Relaxed structures from a DFT study of BCl2 adsorbed on Rh(111)

They can include metastable forms and reference structures, such as a clean host or a free molecule. Learned potentials proposed many of the starting structures, and made any amorphous part.

A slab (BCl2Rh64), relaxed in rev-vdW-DF2 with the first 32 atoms held:
67
Lattice="10.7803 0 0 -5.3901 9.336 0 0 0 22.5" pbc="T T F"
Rh 0 1.556 6
Rh 2.695 1.556 6
Rh 5.39 1.556 6
Rh 8.085 1.556 6
Rh -1.347 3.89 6
Rh 1.347 3.89 6
Rh 4.043 3.89 6
Rh 6.738 3.89 6
Rh -2.695 6.224 6
Rh 0 6.224 6
Rh 2.695 6.224 6
Rh 5.39 6.224 6
Rh -4.043 8.558 6
Rh -1.348 8.558 6
Rh 1.348 8.558 6
Rh 4.043 8.558 6
Rh 1.347 0.778 8.2
Rh 4.043 0.778 8.2
Rh 6.738 0.778 8.2
Rh 9.433 0.778 8.2
Rh 0 3.112 8.2
Rh 2.695 3.112 8.2
Rh 5.39 3.112 8.2
Rh 8.085 3.112 8.2
Rh -1.347 5.446 8.2
Rh 1.347 5.446 8.2
Rh 4.043 5.446 8.2
Rh 6.738 5.446 8.2
Rh -2.695 7.78 8.2
Rh 0 7.78 8.2
Rh 2.695 7.78 8.2
Rh 5.39 7.78 8.2
Rh 6.74 2.325 10.341
Rh -1.339 7.005 10.342
Rh 2.689 0 10.363
Rh 5.386 0.003 10.365
Rh 8.082 0.003 10.363
Rh 10.774 0.003 10.367
Rh 1.339 2.339 10.364
Rh 4.04 2.339 10.363
Rh -1.356 2.353 10.386
Rh -0.022 4.665 10.387
Rh 2.689 4.672 10.367
Rh 5.392 4.673 10.37
Rh 8.072 4.676 10.368
Rh 1.343 7.003 10.363
Rh 4.053 6.995 10.395
Rh 6.734 6.998 10.37
Rh -0.006 1.555 12.531
Rh 2.687 1.561 12.528
Rh 5.382 1.568 12.528
Rh 8.067 1.552 12.521
Rh 1.345 3.895 12.53
Rh 4.016 3.886 12.527
Rh -0.005 6.242 12.521
Rh 2.67 6.23 12.533
Rh -4.053 8.583 12.527
Rh -1.362 8.559 12.528
Rh 1.334 8.566 12.53
Rh 4.025 8.577 12.533
Rh -1.349 3.89 12.624
Rh 6.697 3.877 12.564
Rh 5.359 6.243 12.614
Rh -2.704 6.266 12.564
B 7.38 5.075 14.126
Cl -2.007 4.276 15.068
Cl 6.041 5.844 15.138

A slab (BCl2Rh64), relaxed in rev-vdW-DF2 with the first 32 atoms held:
67
Lattice="10.7803 0 0 -5.3901 9.336 0 0 0 22.5" pbc="T T F"
Rh 0 1.556 6
Rh 2.695 1.556 6
Rh 5.39 1.556 6
Rh 8.085 1.556 6
Rh -1.347 3.89 6
Rh 1.347 3.89 6
Rh 4.043 3.89 6
Rh 6.738 3.89 6
Rh -2.695 6.224 6
Rh 0 6.224 6
Rh 2.695 6.224 6
Rh 5.39 6.224 6
Rh -4.043 8.558 6
Rh -1.348 8.558 6
Rh 1.348 8.558 6
Rh 4.043 8.558 6
Rh 1.347 0.778 8.2
Rh 4.043 0.778 8.2
Rh 6.738 0.778 8.2
Rh 9.433 0.778 8.2
Rh 0 3.112 8.2
Rh 2.695 3.112 8.2
Rh 5.39 3.112 8.2
Rh 8.085 3.112 8.2
Rh -1.347 5.446 8.2
Rh 1.347 5.446 8.2
Rh 4.043 5.446 8.2
Rh 6.738 5.446 8.2
Rh -2.695 7.78 8.2
Rh 0 7.78 8.2
Rh 2.695 7.78 8.2
Rh 5.39 7.78 8.2
Rh 9.434 2.325 10.341
Rh 1.356 7.006 10.341
Rh 2.688 0.004 10.367
Rh 5.383 0.001 10.363
Rh 8.08 0.003 10.365
Rh 10.776 0.004 10.363
Rh 4.033 2.34 10.364
Rh 6.734 2.34 10.363
Rh 1.338 2.354 10.387
Rh -2.695 4.674 10.37
Rh -0.014 4.676 10.368
Rh 2.673 4.666 10.387
Rh 5.383 4.672 10.367
Rh -4.033 6.996 10.396
Rh -1.352 6.999 10.37
Rh 4.037 7.003 10.363
Rh -0.02 1.553 12.521
Rh 2.688 1.556 12.531
Rh 5.38 1.562 12.528
Rh 8.075 1.569 12.528
Rh 4.039 3.896 12.531
Rh 6.708 3.887 12.527
Rh 2.688 6.243 12.521
Rh 5.363 6.231 12.533
Rh -4.062 8.578 12.533
Rh -1.36 8.585 12.527
Rh 1.332 8.56 12.528
Rh 4.028 8.567 12.531
Rh -1.39 3.878 12.562
Rh 1.344 3.892 12.625
Rh -2.73 6.244 12.614
Rh -0.011 6.267 12.562
B -0.712 5.079 14.123
Cl 0.676 4.281 15.071
Cl -2.053 5.851 15.133

A slab (BCl2Rh64), relaxed in rev-vdW-DF2 with the first 32 atoms held:
67
Lattice="10.7803 0 0 -5.3901 9.336 0 0 0 22.5" pbc="T T F"
Rh 0 1.556 6
Rh 2.695 1.556 6
Rh 5.39 1.556 6
Rh 8.085 1.556 6
Rh -1.347 3.89 6
Rh 1.347 3.89 6
Rh 4.043 3.89 6
Rh 6.738 3.89 6
Rh -2.695 6.224 6
Rh 0 6.224 6
Rh 2.695 6.224 6
Rh 5.39 6.224 6
Rh -4.043 8.558 6
Rh -1.348 8.558 6
Rh 1.348 8.558 6
Rh 4.043 8.558 6
Rh 1.347 0.778 8.2
Rh 4.043 0.778 8.2
Rh 6.738 0.778 8.2
Rh 9.433 0.778 8.2
Rh 0 3.112 8.2
Rh 2.695 3.112 8.2
Rh 5.39 3.112 8.2
Rh 8.085 3.112 8.2
Rh -1.347 5.446 8.2
Rh 1.347 5.446 8.2
Rh 4.043 5.446 8.2
Rh 6.738 5.446 8.2
Rh -2.695 7.78 8.2
Rh 0 7.78 8.2
Rh 2.695 7.78 8.2
Rh 5.39 7.78 8.2
Rh 5.39 0 10.359
Rh 1.34 2.338 10.358
Rh 4.039 2.345 10.362
Rh 6.732 2.338 10.365
Rh 9.425 2.336 10.36
Rh -0.006 4.674 10.36
Rh 2.695 4.675 10.368
Rh 5.378 4.675 10.356
Rh 8.075 4.674 10.36
Rh -1.354 7.005 10.365
Rh 1.358 7.001 10.387
Rh 4.04 7.004 10.388
Rh 6.726 7.009 10.356
Rh -2.706 9.334 10.362
Rh 2.701 9.327 10.387
Rh 5.384 9.333 10.368
Rh -0.004 1.582 12.516
Rh 2.689 1.56 12.525
Rh 5.376 1.564 12.525
Rh 8.064 1.584 12.527
Rh -1.363 3.899 12.526
Rh 1.323 3.881 12.515
Rh 4.041 3.867 12.521
Rh 6.726 3.902 12.533
Rh -2.711 6.228 12.533
Rh -0.035 6.229 12.527
Rh -4.023 8.571 12.522
Rh -1.361 8.566 12.526
Rh 1.298 8.587 12.531
Rh 2.635 6.211 12.616
Rh 5.418 6.208 12.616
Rh 4.024 8.616 12.616
B 4.162 6.935 14.068
Cl 3.023 5.832 15.067
Cl 4.549 8.475 15.066

A slab (BCl2Rh64), relaxed in rev-vdW-DF2 with the first 32 atoms held:
67
Lattice="10.7803 0 0 -5.3901 9.336 0 0 0 22.5" pbc="T T F"
Rh 0 1.556 6
Rh 2.695 1.556 6
Rh 5.39 1.556 6
Rh 8.085 1.556 6
Rh -1.347 3.89 6
Rh 1.347 3.89 6
Rh 4.043 3.89 6
Rh 6.738 3.89 6
Rh -2.695 6.224 6
Rh 0 6.224 6
Rh 2.695 6.224 6
Rh 5.39 6.224 6
Rh -4.043 8.558 6
Rh -1.348 8.558 6
Rh 1.348 8.558 6
Rh 4.043 8.558 6
Rh 1.347 0.778 8.2
Rh 4.043 0.778 8.2
Rh 6.738 0.778 8.2
Rh 9.433 0.778 8.2
Rh 0 3.112 8.2
Rh 2.695 3.112 8.2
Rh 5.39 3.112 8.2
Rh 8.085 3.112 8.2
Rh -1.347 5.446 8.2
Rh 1.347 5.446 8.2
Rh 4.043 5.446 8.2
Rh 6.738 5.446 8.2
Rh -2.695 7.78 8.2
Rh 0 7.78 8.2
Rh 2.695 7.78 8.2
Rh 5.39 7.78 8.2
Rh 9.423 2.326 10.34
Rh 6.72 7.006 10.338
Rh 2.692 0 10.364
Rh 5.386 0.004 10.365
Rh 8.079 0.006 10.364
Rh 10.774 0.003 10.366
Rh 1.34 2.34 10.363
Rh 4.04 2.34 10.362
Rh 6.737 2.354 10.389
Rh -2.692 4.676 10.37
Rh -0.009 4.674 10.368
Rh 2.691 4.673 10.367
Rh 5.402 4.666 10.387
Rh -1.352 6.998 10.372
Rh 1.327 6.996 10.396
Rh 4.038 7.003 10.364
Rh -0.008 1.568 12.528
Rh 2.689 1.562 12.525
Rh 5.383 1.557 12.528
Rh 8.09 1.55 12.526
Rh 1.361 3.886 12.529
Rh 4.031 3.894 12.53
Rh 2.702 6.232 12.531
Rh 5.378 6.246 12.524
Rh -4.042 8.561 12.526
Rh -1.357 8.589 12.531
Rh 1.351 8.573 12.528
Rh 4.041 8.567 12.53
Rh -1.321 3.876 12.562
Rh 6.724 3.892 12.618
Rh 0.017 6.241 12.616
Rh -2.705 6.266 12.567
B -2.017 5.063 14.123
Cl 7.388 4.281 15.092
Cl -0.665 5.854 15.111

A slab (BCl2Rh64), relaxed in rev-vdW-DF2 with the first 32 atoms held:
67
Lattice="10.7803 0 0 -5.3901 9.336 0 0 0 22.5" pbc="T T F"
Rh 0 1.556 6
Rh 2.695 1.556 6
Rh 5.39 1.556 6
Rh 8.085 1.556 6
Rh -1.347 3.89 6
Rh 1.347 3.89 6
Rh 4.043 3.89 6
Rh 6.738 3.89 6
Rh -2.695 6.224 6
Rh 0 6.224 6
Rh 2.695 6.224 6
Rh 5.39 6.224 6
Rh -4.043 8.558 6
Rh -1.348 8.558 6
Rh 1.348 8.558 6
Rh 4.043 8.558 6
Rh 1.347 0.778 8.2
Rh 4.043 0.778 8.2
Rh 6.738 0.778 8.2
Rh 9.433 0.778 8.2
Rh 0 3.112 8.2
Rh 2.695 3.112 8.2
Rh 5.39 3.112 8.2
Rh 8.085 3.112 8.2
Rh -1.347 5.446 8.2
Rh 1.347 5.446 8.2
Rh 4.043 5.446 8.2
Rh 6.738 5.446 8.2
Rh -2.695 7.78 8.2
Rh 0 7.78 8.2
Rh 2.695 7.78 8.2
Rh 5.39 7.78 8.2
Rh -1.35 6.997 10.348
Rh 0.001 0.005 10.36
Rh 2.697 0.003 10.378
Rh 5.377 0.002 10.376
Rh 8.074 0.006 10.361
Rh -1.352 2.341 10.357
Rh 1.345 2.339 10.361
Rh 4.033 2.321 10.414
Rh 6.727 2.338 10.368
Rh -2.699 4.677 10.363
Rh -0.004 4.676 10.363
Rh 2.693 4.668 10.361
Rh 5.383 4.669 10.361
Rh -4.044 7.014 10.367
Rh 1.339 7.012 10.364
Rh 4.037 7.008 10.36
Rh -0.024 1.571 12.514
Rh 8.097 1.571 12.514
Rh -1.354 3.908 12.527
Rh 1.334 3.919 12.524
Rh 4.035 3.94 12.53
Rh 6.741 3.916 12.523
Rh -2.695 6.245 12.528
Rh -0.014 6.246 12.529
Rh 2.69 6.234 12.524
Rh 5.384 6.233 12.526
Rh -4.076 8.548 12.529
Rh 1.366 8.546 12.53
Rh 4.035 8.567 12.525
Rh 2.66 1.594 12.637
Rh 5.421 1.584 12.614
Rh -1.349 8.558 12.61
B 3.984 0.61 14.123
Cl 2.444 0.996 15.099
Cl 5.493 1.114 15.087
